Relaxed point defects in La2Sc2O5 (Imma)

Each is one defect in a periodic cell, named by the atoms that it adds and removes. Nearby atoms may have rearranged, and its site needn't be the most stable one. Unless it was free, the lattice is the bulk crystal's, which may come from another functional.

One O vacancy (La20O49Sc20), relaxed in r2SCAN:
89
Lattice="8.5179 -8.0375 2.8688 -2.8393 8.0375 8.6064 -22.7145 16.0749 11.4752" pbc="T T T"
O 2.53 -2.019 2.644
O -3.205 1.996 3.063
O -1.147 0.077 4.023
O 4.193 -3.556 4.434
O 1.751 0.007 4.675
O -6.207 6.01 5.46
La -2.912 1.795 5.64
Sc 0.007 0.058 5.721
La -8.549 6.266 5.709
Sc 5.67 -4.015 5.772
La 2.752 -2.025 5.766
Sc -5.698 4.037 5.761
O -9.588 8.311 6.815
O -1.72 -0.22 6.882
O -4.273 4.6 7.146
O -1.319 4.364 7.283
O 1.095 0.35 7.485
O -6.699 7.968 7.527
O -2.865 2.062 8.141
O -8.781 6.013 8.245
La -0.189 2.118 8.421
La 5.831 -1.994 8.592
Sc -2.874 0.047 8.615
Sc 2.85 -0.044 8.591
Sc -2.935 4.045 8.557
Sc -8.462 8.078 8.589
O -14.479 10.069 8.598
La -5.534 6.146 8.658
La -11.5 10.1 8.771
O -2.9 6.04 9.166
O -10.247 8.289 9.705
O -4.576 8.352 9.714
O 4.547 -0.414 9.764
O -15.621 12.432 10.022
O -12.802 12.009 10.072
O -7.44 7.665 10.372
O -5.249 6.016 11.224
La 2.897 2.022 11.308
O -17.58 14.046 11.334
Sc -5.717 4.044 11.402
Sc -5.708 8.001 11.429
La -8.492 10.027 11.417
La -14.184 10.108 11.431
Sc -17.053 12.082 11.443
Sc 0.032 3.982 11.548
La -2.813 5.993 11.517
Sc -11.345 8.061 11.527
La -8.572 6.055 11.647
Sc -11.336 12.035 11.568
La -19.956 14.042 11.67
O 0.508 2.022 11.801
O -11.635 10.06 11.8
O -9.564 8.235 12.543
O -1.438 3.776 12.945
O -12.453 7.696 13.245
O -6.797 7.672 13.228
O -21.572 16.419 13.198
O -14.134 10.034 13.805
La -5.5 5.971 14.202
Sc -14.185 8.035 14.337
La -11.491 10.013 14.338
La -22.851 18.097 14.278
O -2.69 6.03 14.41
Sc -8.557 7.998 14.377
O -8.111 10.039 14.378
Sc -14.146 12.042 14.373
Sc -19.888 16.109 14.392
La -16.876 13.99 14.551
O -14.216 14.05 14.76
O -18.093 15.795 15.438
O -10.276 8.303 15.487
O -15.721 11.677 15.672
O -12.804 11.525 15.81
O -9.916 11.685 15.794
O -15.286 16.384 16.115
O -7.483 7.829 16.159
La -8.652 9.912 17.164
Sc -11.34 12.026 17.192
O -16.538 14.047 17.219
Sc -17.042 16.055 17.219
Sc -22.71 20.096 17.2
La -14.102 14.245 17.259
La -19.891 18.035 17.252
O -11.039 10.048 17.713
O -18.775 15.844 18.315
O -21.253 19.689 18.561
O -15.937 16.191 18.994
O -13.991 14.055 19.807
O -19.478 18.086 20.246

One interstitial He atom (HeLa16O40Sc16), relaxed in r2SCAN with the lattice free:
73
Lattice="-2.8182 8.0938 2.8587 0.0077 -0.0089 -11.4022 -8.6453 -8.1703 -8.5519" pbc="T T T"
La -8.692 -6.227 -16.876
O -9.635 0.075 -16.104
O -8.373 -2.092 -14.59
O -8.915 -6.152 -14.482
Sc -8.647 -4.099 -14.258
Sc -8.629 -0.046 -14.277
La -5.866 -2.153 -14.224
O -8.924 1.977 -13.916
O -4.671 -0.303 -13.205
O -10.406 -0.399 -13.15
O -4.35 -4.049 -12.871
O -10.122 -3.913 -12.855
O -7.219 -4.195 -12.798
O -1.807 -0.37 -12.464
O -7.553 -0.268 -12.484
O -5.902 1.971 -11.761
La -8.463 -6.179 -11.391
La -8.822 -2.075 -11.44
La -3.058 -2.081 -11.402
Sc -5.748 -0.061 -11.421
La -8.44 1.966 -11.44
La -2.671 1.991 -11.421
Sc -5.699 3.977 -11.448
Sc -5.754 -4.139 -11.349
O -5.621 -2.103 -11.089
O -9.688 0.238 -10.361
O -3.959 0.229 -10.325
O -4.25 3.909 -9.993
O -1.327 3.818 -9.904
O -6.798 0.157 -9.622
O -1.074 0.215 -9.628
O -8.917 -6.171 -9.033
O -8.608 -2.114 -9.037
O -2.734 -2.105 -8.957
Sc -8.623 -4.116 -8.584
La -5.957 -2.066 -8.583
Sc -8.613 -0.099 -8.601
Sc -2.884 -0.079 -8.551
La -5.54 1.951 -8.571
Sc -2.838 3.999 -8.508
O -2.697 6.01 -8.262
O -8.655 1.929 -8.222
O -2.955 1.955 -8.128
O -4.63 -0.402 -7.471
O -10.391 -0.306 -7.507
He -7.373 -5.734 -7.426
O -7.231 -3.525 -7.074
O -7.469 -0.369 -6.815
O -1.758 -0.362 -6.802
O -5.739 1.943 -6.133
La -8.238 1.786 -5.803
Sc -5.732 3.988 -5.759
Sc -5.81 -4.097 -5.691
La -8.747 -2.128 -5.666
Sc -5.664 -0.099 -5.689
Sc -0.048 -0.042 -5.651
La -2.805 2.072 -5.693
La -3.005 6.04 -5.73
La -3.019 -2.084 -5.65
O -5.492 -2.087 -5.211
O -3.907 0.236 -4.639
O -7.169 3.837 -4.278
O -4.295 3.965 -4.277
O -6.854 0.336 -3.989
O -1.052 0.16 -3.849
O -2.766 -2.082 -3.209
Sc -2.874 -0.036 -2.839
La -5.567 2.003 -2.836
Sc -2.857 4.039 -2.79
O -2.954 2.01 -2.51
O -2.721 6.045 -2.397
La -3.003 6.068 0.013
Sc -2.823 8.077 2.84

One interstitial H atom (HLa16O40Sc16), relaxed in r2SCAN with the lattice free:
73
Lattice="-2.9336 8.094 2.8488 0.0009 -0.0062 -11.3772 -8.5455 -8.0075 -8.5368" pbc="T T T"
O -9.889 -3.937 -18.345
La -8.716 -6.067 -17.073
O -10.432 0.297 -15.265
O -8.798 -2.022 -14.721
O -8.444 -6.012 -14.632
Sc -8.543 -4.004 -14.267
La -5.526 -2.059 -14.199
Sc -8.62 -0.011 -14.241
O -8.514 2.029 -13.855
O -6.855 -0.339 -13.148
O -7.064 -4.005 -12.862
O -9.892 -3.855 -12.683
O -9.713 -0.287 -12.46
O -3.97 -0.31 -12.475
O -5.626 2.009 -11.793
Sc -5.766 4.022 -11.458
La -2.709 -2.058 -11.366
La -8.44 -2.039 -11.373
Sc -5.756 -0.009 -11.379
La -8.8 2.029 -11.404
La -3.081 1.974 -11.413
La -8.716 -6.005 -11.324
Sc -5.691 -4.038 -11.317
O -5.857 -2.027 -10.973
O -7.523 0.321 -10.299
O -1.803 0.252 -10.322
O -4.258 3.981 -10.022
O -7.134 4.078 -9.908
O -4.647 0.325 -9.621
O -10.395 0.388 -9.618
O -8.81 -1.992 -8.951
O -3.013 -2.049 -8.923
O -8.379 -6.02 -8.85
Sc -8.577 -4.002 -8.574
La -5.557 -2.072 -8.539
Sc -8.622 0.024 -8.544
Sc -2.876 -0.024 -8.546
La -5.936 2.045 -8.542
Sc -2.933 4.002 -8.489
Sc -2.934 8.033 -8.521
O -8.432 2.04 -8.131
O -2.671 1.995 -8.13
O -3.09 6.004 -8.117
O -1.083 -0.347 -7.471
O -6.873 -0.389 -7.419
O -7.038 -3.878 -7.197
O -9.715 -0.257 -6.771
O -3.961 -0.289 -6.765
H -1.847 3.934 -6.741
O -5.626 2.012 -6.111
La -8.374 -1.979 -5.762
Sc -5.762 4.027 -5.757
La -2.691 -2.062 -5.688
Sc -5.743 -0.006 -5.684
La -3.098 1.959 -5.698
La -8.774 2.083 -5.698
La -2.768 6.006 -5.672
Sc -5.701 -4.029 -5.621
O -5.831 -2.019 -5.235
O -1.809 0.246 -4.651
O -7.526 0.323 -4.622
O -4.253 4.015 -4.331
O -7.145 4.021 -4.225
O -4.628 0.362 -3.946
O -3.009 -2.043 -3.252
Sc -2.86 -0.017 -2.861
La -5.953 2.04 -2.851
Sc -2.888 4.019 -2.775
Sc -2.945 8.053 -2.834
O -2.667 2.006 -2.487
O -3.094 6.036 -2.424
O -1.086 -0.323 -1.771
La -2.761 6.008 0.001

One interstitial C atom (CLa16O40Sc16, net moment 2 μB), relaxed in r2SCAN with the lattice free:
73
Lattice="-2.9104 8.0852 2.8608 0.0289 0.0025 -11.4208 -8.6054 -8.0556 -8.5425" pbc="T T T"
La -8.66 -5.959 -17.217
Sc -11.445 0.053 -17.055
O -9.715 -3.669 -15.979
O -10.273 -0.325 -15.357
O -8.377 -6.057 -14.841
Sc -8.547 -4.034 -14.287
O -8.051 -2.013 -14.332
La -5.641 -1.938 -14.164
Sc -8.586 0.023 -14.21
O -8.975 2.071 -14.059
O -6.789 0.134 -13.165
O -7.075 -4.414 -12.813
O -4.27 -3.814 -12.816
O -3.96 -0.378 -12.473
O -9.665 -0.302 -12.438
O -5.47 2.07 -11.826
La -8.695 -5.955 -11.479
La -8.564 -2.14 -11.456
Sc -5.694 -4.048 -11.37
La -2.759 -2.181 -11.443
Sc -11.455 0.036 -11.396
Sc -5.745 0.06 -11.386
La -8.806 1.966 -11.441
La -3.044 2.015 -11.364
Sc -5.712 4.043 -11.398
O -6.025 -2.006 -11.147
O -7.404 0.453 -10.209
O -1.566 0.473 -10.134
O -4.467 3.634 -9.772
O -10.306 0.441 -9.679
O -4.553 0.315 -9.644
O -8.877 -2.028 -9.002
O -2.997 -2.003 -9.022
La -5.494 -1.913 -8.61
O -3.27 6.036 -8.632
Sc -8.591 -3.98 -8.465
Sc -8.59 0.015 -8.539
Sc -2.775 0.01 -8.496
La -5.839 2.011 -8.463
Sc -2.841 4.014 -8.539
O -8.1 -6.002 -8.428
O -8.361 2.041 -8.058
O -2.625 2.015 -7.954
O -6.83 -0.341 -7.414
O -4.511 -4.015 -7.273
O -1.127 -0.521 -7.33
O -7.5 -3.78 -6.753
O -4.008 -0.412 -6.82
O -9.742 -0.294 -6.815
O -5.545 2.039 -5.92
Sc -5.745 -3.982 -5.656
Sc -5.697 -0.037 -5.655
La -8.628 2.096 -5.685
Sc -5.779 4.09 -5.691
La -2.81 5.917 -5.694
La -2.611 -1.888 -5.555
La -2.96 2.118 -5.592
La -8.464 -1.852 -5.494
O -5.97 -2.029 -5.165
O -7.483 0.351 -4.559
O -1.697 0.402 -4.549
C -1.458 4.039 -4.256
O -4.484 4.28 -4.133
O -4.564 0.036 -3.912
O -2.497 -2.009 -2.983
La -5.721 2.016 -2.802
Sc -2.834 0.037 -2.746
Sc -2.974 4.089 -2.746
O -3.229 2.063 -2.464
O -3.002 6.101 -2.241
O -1.047 0.202 -1.72
La -2.795 6.213 0.131
O -1.702 3.827 1.161

One interstitial N atom (La16NO40Sc16, net moment 1 μB), relaxed in r2SCAN with the lattice free:
73
Lattice="-2.8505 8.0872 2.8659 0.0142 -0.0202 -11.3931 -8.6262 -8.1311 -8.5482" pbc="T T T"
Sc -11.427 -0.064 -17.02
La -8.405 -6.225 -16.908
O -9.771 -4.491 -15.882
O -9.681 0.375 -15.925
O -8.386 -2.059 -14.713
O -8.055 -6.113 -14.309
Sc -8.578 -4.088 -14.23
La -5.856 -2.048 -14.242
Sc -8.548 -0.026 -14.222
O -8.765 1.988 -13.713
O -10.325 -0.374 -13.105
O -4.593 -0.361 -13.123
O -7.138 -3.79 -12.761
O -7.438 -0.177 -12.439
O -5.441 2.019 -11.569
La -8.609 -5.934 -11.386
Sc -5.702 4.054 -11.416
Sc -5.73 -4.088 -11.338
La -8.519 -2.117 -11.318
La -2.956 -2.079 -11.347
Sc -11.431 -0.048 -11.302
Sc -5.664 -0.036 -11.323
La -8.497 1.867 -11.277
La -2.73 1.972 -11.316
O -5.748 -2.07 -10.971
O -3.847 -0.063 -10.316
O -9.67 -0.271 -10.249
O -7.113 3.909 -9.894
O -4.373 4.452 -9.861
O -6.83 0.333 -9.614
O -1.054 0.289 -9.588
O -8.836 -6.095 -8.924
O -8.142 -2.115 -8.764
O -3.253 2.078 -8.574
Sc -8.607 -4.093 -8.503
La -5.777 -2.077 -8.541
O -2.528 -2.043 -8.487
Sc -8.597 -0.105 -8.492
Sc -2.831 0.042 -8.511
La -5.64 2.118 -8.548
Sc -2.825 4.08 -8.514
O -8.887 1.957 -8.312
O -2.568 6.058 -7.915
O -4.557 -0.333 -7.37
O -4.487 -4.066 -7.25
O -10.261 -0.546 -7.295
O -7.42 -4.155 -6.779
O -1.683 0.3 -6.774
O -7.536 -0.226 -6.686
O -5.904 2.007 -6.131
La -8.764 -2.086 -5.74
La -2.951 -1.868 -5.718
Sc -5.726 0 -5.67
La -8.425 1.96 -5.743
La -2.789 2.16 -5.672
Sc -5.728 3.999 -5.652
Sc -5.695 -4.098 -5.619
La -2.927 6.031 -5.572
O -5.652 -2.062 -5.287
O -3.932 0.325 -4.58
N -1.453 3.965 -4.286
O -4.362 3.596 -4.203
O -6.784 0.316 -3.874
O -1.045 0.315 -3.869
O -2.806 -2.013 -3.326
Sc -2.822 -0.011 -2.81
Sc -2.897 4.041 -2.786
La -5.481 1.929 -2.719
O -3.314 6.058 -2.72
O -2.943 1.994 -2.302
O -1.695 -0.402 -1.074
La -3.023 6.07 0.003
O -1.611 4.331 1.241

One interstitial Cu atom (CuLa16O40Sc16, net moment 1 μB), relaxed in r2SCAN with the lattice free:
73
Lattice="-2.858 8.1725 2.831 -0.0265 0.0155 -11.3953 -8.662 -8.1816 -8.5558" pbc="T T T"
La -8.567 -5.993 -17.066
O -10.436 0.285 -15.407
O -8.307 -2.018 -14.692
O -8.074 -6.107 -14.394
La -5.666 -1.858 -14.363
Sc -8.433 -4.032 -14.301
Sc -8.602 0.038 -14.318
O -8.731 2.077 -13.937
O -6.859 0 -13.213
O -4.542 -4.208 -12.991
O -4.134 -0.503 -12.659
O -9.823 -0.437 -12.652
O -7.698 -4.037 -12.447
La -8.675 -6.156 -11.529
Sc -11.489 0.038 -11.453
O -5.454 2.032 -11.477
La -8.56 2.052 -11.529
Sc -5.909 -4.075 -11.429
La -2.682 -1.909 -11.369
Sc -5.766 -0.09 -11.41
La -2.921 2.271 -11.359
Sc -5.8 4.136 -11.429
O -6.199 -2.083 -11.216
La -8.624 -2.044 -11.249
O -1.845 0.301 -10.409
O -7.559 0.261 -10.349
O -10.128 -3.814 -10.104
O -4.302 4.435 -10.083
O -1.462 3.838 -9.907
O -10.397 -0.272 -9.722
O -4.656 -0.276 -9.717
O -8.617 -6.143 -9.096
O -2.453 -2.035 -8.783
Sc -2.946 -0.004 -8.662
Sc -8.659 -8.167 -8.642
Sc -8.68 -4.105 -8.611
O -8.346 -2.086 -8.603
La -5.799 -2.11 -8.593
Sc -8.679 -0.026 -8.579
La -5.854 1.991 -8.649
O -3.427 2.052 -8.559
Sc -2.974 4.117 -8.473
O -9.012 2.028 -8.427
O -2.993 6.165 -8.182
O -6.858 0.07 -7.578
O -1.214 0.366 -7.434
O -4.492 -3.794 -7.347
O -7.257 -4.403 -7.139
O -4.036 -0.396 -6.895
O -9.688 -0.214 -6.76
O -5.496 2.063 -6.183
La -3.024 1.623 -5.953
Sc -5.758 -4.099 -5.775
La -2.928 -2.268 -5.808
Sc -5.829 0.054 -5.804
La -8.844 2.058 -5.849
Cu -2.313 4.022 -5.803
Sc -5.585 4.065 -5.777
La -8.522 -1.984 -5.715
La -2.877 6.54 -5.711
O -6.07 -2.04 -5.537
O -7.561 0.323 -4.723
O -1.565 0.471 -4.445
O -4.614 0.153 -4.06
O -4.855 3.834 -3.841
O -2.895 -2.055 -3.359
Sc -3.006 4.062 -2.988
Sc -2.854 0 -2.873
O -3.349 6.148 -2.905
La -5.615 1.996 -2.676
O -3.004 2.034 -2.398
O -1.162 -0.381 -1.753
La -3.049 6.06 -0.273

One interstitial B atom (BLa16O40Sc16, net moment 3 μB), relaxed in r2SCAN with the lattice free:
73
Lattice="-2.8698 8.071 2.8618 -0.1082 0.0008 -11.5563 -8.7282 -8.0554 -8.7465" pbc="T T T"
La -8.915 -5.915 -17.321
O -10.465 -0.399 -15.807
O -8.383 -6.041 -14.777
O -8.216 -1.996 -14.551
Sc -8.838 0.017 -14.485
Sc -8.723 -4.031 -14.394
La -5.888 -1.914 -14.384
O -9.228 2.058 -14.274
O -7.112 0.258 -13.314
O -6.945 -4.298 -13.219
O -10.015 -0.422 -12.823
O -4.246 -0.383 -12.798
O -9.829 -3.978 -12.648
O -5.55 2.066 -11.814
La -8.911 1.931 -11.727
Sc -5.834 -4.049 -11.586
Sc -5.916 0.048 -11.598
La -3.035 2.046 -11.618
Sc -5.862 4.065 -11.557
La -8.597 -5.978 -11.532
La -8.708 -2.019 -11.531
O -6.273 -2.029 -11.535
La -3.1 -1.936 -11.377
O -3.994 4.105 -10.882
O -1.859 0.31 -10.426
O -7.584 0.407 -10.385
O -1.461 3.583 -10.159
O -4.741 -0.274 -9.891
O -10.512 0.059 -9.916
O -6.948 4.099 -9.849
O -8.473 -2.044 -9.132
O -8.269 -6.09 -8.974
O -3.685 6.051 -8.961
O -2.573 -2.047 -8.878
Sc -3.064 4.045 -8.915
La -6.041 -1.984 -8.772
Sc -8.701 -4.05 -8.721
Sc -8.8 -0.04 -8.686
Sc -3.023 0.001 -8.703
La -6 1.911 -8.656
O -3.622 2.025 -8.651
Sc -3.023 8.019 -8.705
O -8.864 2.001 -8.246
O -7.014 -0.118 -7.564
O -1.354 0.337 -7.504
O -7.116 -3.92 -7.389
B -1.665 4.15 -7.158
O -10.024 -0.621 -7.125
O -4.154 -0.366 -6.958
O -5.652 2.039 -6.218
La -3.047 2.042 -6.087
Sc -5.82 -4 -5.793
Sc -5.878 -0.001 -5.787
Sc -0.129 0.045 -5.793
La -8.789 2.15 -5.81
Sc -5.806 4.031 -5.758
La -2.949 5.983 -5.779
La -2.928 -1.901 -5.66
La -8.712 -1.927 -5.538
O -6.071 -2.036 -5.372
O -7.616 0.391 -4.68
O -1.894 0.361 -4.702
O -4.046 3.878 -4.684
O -7.066 3.932 -4.176
O -4.762 0.074 -4.01
O -2.697 -1.959 -3.237
Sc -2.893 4.038 -2.967
Sc -2.956 0.125 -2.919
La -5.794 2.013 -2.859
O -3.368 6.027 -2.751
O -3.349 2.12 -2.507
O -1.174 0.291 -1.833
La -3.051 6.251 0.042
